Relaxed structures from a DFT study of the solute Ag on the (110) surface of Mo (Im-3m); unreconstructed, with the step along [1-11], on the vicinal (5 4 -1) surface with terraces 11.5 Å wide, one Ag per 8.1 Å of step

They can include metastable forms, forms that only their symmetry keeps from distorting, and reference structures, such as a clean host or a free molecule. Many lattices were held, and may come from another functional.

A slab (1 Ag and 68 Mo atoms), relaxed in PBEsol with the first 33 atoms held:
69
Lattice="8.1268 0 0 0 11.7039 0 0 0 24.6" pbc="T T F"
Mo 0.903 7.524 5.491
Mo 3.612 7.524 5.491
Mo 6.321 7.524 5.491
Mo 1.806 10.032 5.973
Mo 4.515 10.032 5.973
Mo 7.224 10.032 5.973
Mo 0 0.836 6.456
Mo 2.709 0.836 6.456
Mo 5.418 0.836 6.456
Mo 0.903 3.344 6.939
Mo 3.612 3.344 6.939
Mo 6.321 3.344 6.939
Mo 1.806 5.852 7.421
Mo 4.515 5.852 7.421
Mo 7.224 5.852 7.421
Mo 0 8.36 7.904
Mo 2.709 8.36 7.904
Mo 5.418 8.36 7.904
Mo 0.903 10.868 8.387
Mo 3.612 10.868 8.387
Mo 6.321 10.868 8.387
Mo 1.806 1.672 8.869
Mo 4.515 1.672 8.869
Mo 7.224 1.672 8.869
Mo 0 4.18 9.352
Mo 2.709 4.18 9.352
Mo 5.418 4.18 9.352
Mo 0.903 6.688 9.835
Mo 3.612 6.688 9.835
Mo 6.321 6.688 9.835
Mo 1.806 9.196 10.317
Mo 4.515 9.196 10.317
Mo 7.224 9.196 10.317
Mo 0.002 0.002 10.796
Mo 2.708 0.01 10.793
Mo 5.418 0.002 10.788
Mo 0.889 2.526 11.261
Mo 3.594 2.52 11.263
Mo 6.306 2.516 11.263
Mo 4.484 5.045 11.78
Mo 7.192 5.043 11.783
Mo 1.772 5.052 11.779
Mo 2.664 7.546 12.274
Mo 5.37 7.542 12.256
Mo 8.08 7.541 12.274
Mo 0.895 10.047 12.724
Mo 3.601 10.043 12.718
Mo 6.322 10.04 12.746
Mo 1.799 0.838 13.223
Mo 4.518 0.836 13.197
Mo 7.224 0.839 13.2
Mo 5.398 3.345 13.685
Mo 2.69 3.37 13.678
Mo 8.109 3.363 13.683
Mo 0.899 5.881 14.214
Mo 3.602 5.89 14.214
Mo 6.322 5.866 14.207
Mo 7.194 8.296 14.546
Mo 1.804 8.406 14.564
Mo 4.52 8.386 14.573
Mo 5.312 10.833 15.057
Mo 2.808 10.955 15.076
Ag 8.121 10.824 15.39
Mo 6.358 1.643 15.483
Mo 3.64 1.662 15.523
Mo 1 1.761 15.521
Mo 1.781 4.135 15.935
Mo 4.519 4.092 15.894
Mo 7.235 4.104 15.912

A slab (1 Ag and 68 Mo atoms), relaxed in PBEsol with the first 33 atoms held:
69
Lattice="8.1268 0 0 0 11.7039 0 0 0 24.6" pbc="T T F"
Mo 0.903 7.524 5.491
Mo 3.612 7.524 5.491
Mo 6.321 7.524 5.491
Mo 1.806 10.032 5.973
Mo 4.515 10.032 5.973
Mo 7.224 10.032 5.973
Mo 0 0.836 6.456
Mo 2.709 0.836 6.456
Mo 5.418 0.836 6.456
Mo 0.903 3.344 6.939
Mo 3.612 3.344 6.939
Mo 6.321 3.344 6.939
Mo 1.806 5.852 7.421
Mo 4.515 5.852 7.421
Mo 7.224 5.852 7.421
Mo 0 8.36 7.904
Mo 2.709 8.36 7.904
Mo 5.418 8.36 7.904
Mo 0.903 10.868 8.387
Mo 3.612 10.868 8.387
Mo 6.321 10.868 8.387
Mo 1.806 1.672 8.869
Mo 4.515 1.672 8.869
Mo 7.224 1.672 8.869
Mo 0 4.18 9.352
Mo 2.709 4.18 9.352
Mo 5.418 4.18 9.352
Mo 0.903 6.688 9.835
Mo 3.612 6.688 9.835
Mo 6.321 6.688 9.835
Mo 1.806 9.196 10.317
Mo 4.515 9.196 10.317
Mo 7.224 9.196 10.317
Mo 0.002 0.008 10.796
Mo 2.711 0.006 10.786
Mo 5.423 0.007 10.79
Mo 0.885 2.532 11.259
Mo 3.592 2.523 11.262
Mo 6.3 2.529 11.26
Mo 4.462 5.042 11.779
Mo 7.188 5.05 11.785
Mo 1.754 5.053 11.784
Mo 2.666 7.532 12.288
Mo 5.382 7.535 12.268
Mo 8.092 7.536 12.266
Mo 0.91 10.046 12.732
Mo 3.618 10.043 12.713
Mo 6.327 10.021 12.721
Mo 1.813 0.843 13.211
Mo 4.523 0.828 13.198
Mo 7.234 0.85 13.207
Mo 2.668 3.364 13.686
Mo 5.387 3.351 13.675
Mo 8.092 3.382 13.692
Mo 3.621 5.871 14.22
Mo 6.22 5.872 14.174
Ag 0.793 6.038 14.607
Mo 4.544 8.395 14.583
Mo 7.232 8.394 14.576
Mo 1.898 8.511 14.583
Mo 5.41 10.888 15.036
Mo 8.112 10.909 15.04
Mo 2.7 10.895 15.077
Mo 3.654 1.64 15.519
Mo 0.981 1.665 15.549
Mo 6.377 1.691 15.509
Mo 4.525 4.053 15.933
Mo 7.178 4.102 15.897
Mo 1.9 3.947 15.968

A slab (1 Ag and 68 Mo atoms), relaxed in PBEsol with the first 33 atoms held:
69
Lattice="8.1268 0 0 0 11.7039 0 0 0 24.6" pbc="T T F"
Mo 0.903 7.524 5.491
Mo 3.612 7.524 5.491
Mo 6.321 7.524 5.491
Mo 1.806 10.032 5.973
Mo 4.515 10.032 5.973
Mo 7.224 10.032 5.973
Mo 0 0.836 6.456
Mo 2.709 0.836 6.456
Mo 5.418 0.836 6.456
Mo 0.903 3.344 6.939
Mo 3.612 3.344 6.939
Mo 6.321 3.344 6.939
Mo 1.806 5.852 7.421
Mo 4.515 5.852 7.421
Mo 7.224 5.852 7.421
Mo 0 8.36 7.904
Mo 2.709 8.36 7.904
Mo 5.418 8.36 7.904
Mo 0.903 10.868 8.387
Mo 3.612 10.868 8.387
Mo 6.321 10.868 8.387
Mo 1.806 1.672 8.869
Mo 4.515 1.672 8.869
Mo 7.224 1.672 8.869
Mo 0 4.18 9.352
Mo 2.709 4.18 9.352
Mo 5.418 4.18 9.352
Mo 0.903 6.688 9.835
Mo 3.612 6.688 9.835
Mo 6.321 6.688 9.835
Mo 1.806 9.196 10.317
Mo 4.515 9.196 10.317
Mo 7.224 9.196 10.317
Mo 2.701 0.009 10.798
Mo 5.407 0.013 10.794
Mo 8.122 0.003 10.79
Mo 0.879 2.525 11.271
Mo 3.584 2.53 11.276
Mo 6.3 2.53 11.269
Mo 1.767 5.048 11.793
Mo 7.188 5.045 11.781
Mo 4.481 5.054 11.776
Mo 2.674 7.544 12.267
Mo 5.376 7.539 12.27
Mo 8.094 7.545 12.264
Mo 0.889 10.038 12.729
Mo 3.599 10.039 12.73
Mo 6.31 10.036 12.734
Mo 1.791 0.838 13.218
Mo 4.503 0.835 13.208
Mo 7.211 0.837 13.206
Mo 2.695 3.347 13.671
Mo 5.396 3.354 13.679
Mo 8.118 3.363 13.71
Mo 3.612 5.838 14.203
Mo 0.889 5.902 14.173
Mo 6.323 5.888 14.205
Mo 1.813 8.369 14.573
Mo 4.532 8.38 14.566
Mo 7.232 8.378 14.581
Mo 2.699 10.883 15.033
Mo 5.41 10.893 15.049
Mo 8.126 10.89 15.06
Mo 0.869 1.606 15.496
Mo 3.616 1.702 15.494
Mo 6.327 1.668 15.508
Mo 4.647 4.139 15.925
Mo 7.132 4.09 15.918
Ag 1.877 4.175 16.211

A slab (1 Ag and 69 Mo atoms), relaxed in PBEsol with the first 33 atoms held:
70
Lattice="8.1268 0 0 0 11.7039 0 0 0 24.6" pbc="T T F"
Mo 0.903 7.524 5.491
Mo 3.612 7.524 5.491
Mo 6.321 7.524 5.491
Mo 1.806 10.032 5.973
Mo 4.515 10.032 5.973
Mo 7.224 10.032 5.973
Mo 0 0.836 6.456
Mo 2.709 0.836 6.456
Mo 5.418 0.836 6.456
Mo 0.903 3.344 6.939
Mo 3.612 3.344 6.939
Mo 6.321 3.344 6.939
Mo 1.806 5.852 7.421
Mo 4.515 5.852 7.421
Mo 7.224 5.852 7.421
Mo 0 8.36 7.904
Mo 2.709 8.36 7.904
Mo 5.418 8.36 7.904
Mo 0.903 10.868 8.387
Mo 3.612 10.868 8.387
Mo 6.321 10.868 8.387
Mo 1.806 1.672 8.869
Mo 4.515 1.672 8.869
Mo 7.224 1.672 8.869
Mo 0 4.18 9.352
Mo 2.709 4.18 9.352
Mo 5.418 4.18 9.352
Mo 0.903 6.688 9.835
Mo 3.612 6.688 9.835
Mo 6.321 6.688 9.835
Mo 1.806 9.196 10.317
Mo 4.515 9.196 10.317
Mo 7.224 9.196 10.317
Mo 2.707 0.007 10.795
Mo 5.413 0.006 10.797
Mo 8.122 0.005 10.797
Mo 0.88 2.529 11.264
Mo 3.588 2.527 11.264
Mo 6.298 2.527 11.266
Mo 1.765 5.05 11.789
Mo 4.487 5.042 11.773
Mo 7.195 5.054 11.797
Mo 2.673 7.548 12.27
Mo 5.386 7.549 12.266
Mo 8.093 7.55 12.273
Mo 3.6 10.039 12.734
Mo 6.302 10.034 12.737
Mo 0.884 10.051 12.723
Mo 1.798 0.839 13.213
Mo 4.508 0.839 13.216
Mo 7.215 0.84 13.213
Mo 2.673 3.355 13.697
Mo 5.388 3.357 13.69
Mo 8.091 3.358 13.696
Mo 3.639 5.868 14.174
Mo 6.33 5.883 14.218
Mo 0.901 5.889 14.257
Mo 1.81 8.418 14.576
Mo 4.524 8.374 14.604
Mo 7.233 8.38 14.585
Mo 2.698 10.89 15.068
Mo 5.397 10.895 15.058
Mo 8.11 10.901 15.053
Mo 0.911 1.648 15.521
Mo 3.625 1.678 15.516
Mo 6.325 1.687 15.516
Mo 1.788 4.077 15.936
Mo 7.219 4.112 15.93
Mo 4.509 4.152 15.934
Ag 2.759 6.68 16.588

A slab (1 Ag and 69 Mo atoms), relaxed in PBEsol with the first 33 atoms held:
70
Lattice="8.1268 0 0 0 11.7039 0 0 0 24.6" pbc="T T F"
Mo 0.903 7.524 5.491
Mo 3.612 7.524 5.491
Mo 6.321 7.524 5.491
Mo 1.806 10.032 5.973
Mo 4.515 10.032 5.973
Mo 7.224 10.032 5.973
Mo 0 0.836 6.456
Mo 2.709 0.836 6.456
Mo 5.418 0.836 6.456
Mo 0.903 3.344 6.939
Mo 3.612 3.344 6.939
Mo 6.321 3.344 6.939
Mo 1.806 5.852 7.421
Mo 4.515 5.852 7.421
Mo 7.224 5.852 7.421
Mo 0 8.36 7.904
Mo 2.709 8.36 7.904
Mo 5.418 8.36 7.904
Mo 0.903 10.868 8.387
Mo 3.612 10.868 8.387
Mo 6.321 10.868 8.387
Mo 1.806 1.672 8.869
Mo 4.515 1.672 8.869
Mo 7.224 1.672 8.869
Mo 0 4.18 9.352
Mo 2.709 4.18 9.352
Mo 5.418 4.18 9.352
Mo 0.903 6.688 9.835
Mo 3.612 6.688 9.835
Mo 6.321 6.688 9.835
Mo 1.806 9.196 10.317
Mo 4.515 9.196 10.317
Mo 7.224 9.196 10.317
Mo 2.706 0.003 10.796
Mo 5.412 0.003 10.792
Mo 8.125 0.004 10.794
Mo 0.881 2.528 11.261
Mo 3.588 2.527 11.26
Mo 6.298 2.527 11.26
Mo 1.768 5.05 11.787
Mo 4.479 5.049 11.788
Mo 7.187 5.053 11.787
Mo 2.689 7.536 12.247
Mo 8.091 7.548 12.273
Mo 5.393 7.551 12.276
Mo 0.891 10.036 12.737
Mo 3.604 10.038 12.732
Mo 6.305 10.039 12.732
Mo 1.8 0.842 13.214
Mo 4.498 0.834 13.21
Mo 7.203 0.86 13.191
Mo 2.671 3.355 13.689
Mo 5.377 3.359 13.689
Mo 8.089 3.364 13.689
Mo 0.906 5.881 14.219
Mo 3.615 5.884 14.214
Mo 6.327 5.887 14.226
Mo 1.842 8.357 14.558
Mo 4.54 8.383 14.588
Mo 7.241 8.377 14.62
Mo 8.078 10.931 15.045
Mo 2.696 10.894 15.095
Mo 5.391 10.89 15.069
Mo 0.923 1.675 15.52
Mo 3.622 1.663 15.52
Mo 6.331 1.674 15.498
Mo 1.812 4.104 15.915
Mo 4.518 4.115 15.912
Mo 7.217 4.111 15.917
Ag 0.975 9.305 16.954
